Relaxed point defects in BiNaS2 (P2/c)

Each is one defect in a periodic cell, named by the atoms that it adds and removes. Nearby atoms may have rearranged, and its site needn't be the most stable one. Unless it was free, the lattice is the bulk crystal's, which may come from another functional.

One Bi vacancy (Bi17Na18S36, net moment 1 μB), relaxed in r2SCAN+rVV10:
71
Lattice="0.1093 0 11.5181 0.2185 11.9833 23.0362 -11.9385 0 17.2568" pbc="T T T"
S -0.914 1.026 4.352
Bi -0.902 1.046 7.165
S -0.936 0.999 9.982
S -4.903 0.994 10.14
Na -0.883 1.029 12.925
Bi -4.906 1.143 12.891
S -3.014 2.926 12.965
S -0.155 5.386 13.849
Bi -2.96 2.939 15.703
S -8.846 0.91 15.847
S -4.757 1.148 15.798
S -2.82 3.008 18.617
Bi -8.938 0.993 18.703
Na -4.847 1.001 18.694
Bi -4.802 4.986 18.694
S -2.903 6.921 18.69
S -6.889 2.963 18.768
Na -0.878 4.963 18.949
S -8.897 1.006 21.481
Bi -6.882 2.974 21.523
S -4.912 4.992 21.505
Na -2.811 3.015 21.592
Na -2.846 6.954 21.646
S -0.854 8.932 21.639
S -0.68 4.966 21.746
Na -8.875 1.007 24.433
S -10.924 3.005 24.449
S -6.79 2.984 24.403
Na -4.774 5.019 24.421
S -6.944 6.968 24.413
Bi -0.964 9.039 24.445
Bi -8.864 4.998 24.478
S -2.85 7.137 24.559
Bi -2.826 7.07 27.219
Na -6.811 2.991 27.336
S -8.903 4.984 27.276
Na -6.81 6.978 27.344
S -0.736 8.991 27.285
Bi -10.918 3.014 27.4
S -4.716 5 27.354
S -4.66 8.859 27.392
Na -2.75 11.009 27.352
S -10.689 2.886 30.118
Na -8.75 4.929 30.208
Na -0.743 8.973 30.214
S -10.93 6.826 30.291
S -6.714 6.968 30.288
Na -8.74 9.015 30.273
Bi -4.734 9.008 30.257
S -2.732 10.972 30.306
Na -10.745 3.013 33.017
S -4.722 9.003 33.046
S -8.674 4.997 33.142
Bi -6.742 7.014 33.086
Na -6.758 10.999 33.093
Bi -2.728 11.005 33.058
Na -10.764 7.023 33.154
S -8.775 8.978 33.177
Bi -8.731 9.082 35.945
S -2.659 10.981 35.923
S -10.748 6.879 36.045
Na -4.753 9.053 35.981
S -6.82 10.922 36.035
Bi -10.874 6.887 38.838
Na -10.756 10.959 38.843
S -8.642 9.02 38.868
Bi -6.876 10.948 38.865
S -6.603 10.922 41.641
S -10.668 10.955 41.802
Bi -10.726 10.998 44.56
S -10.693 10.982 47.41
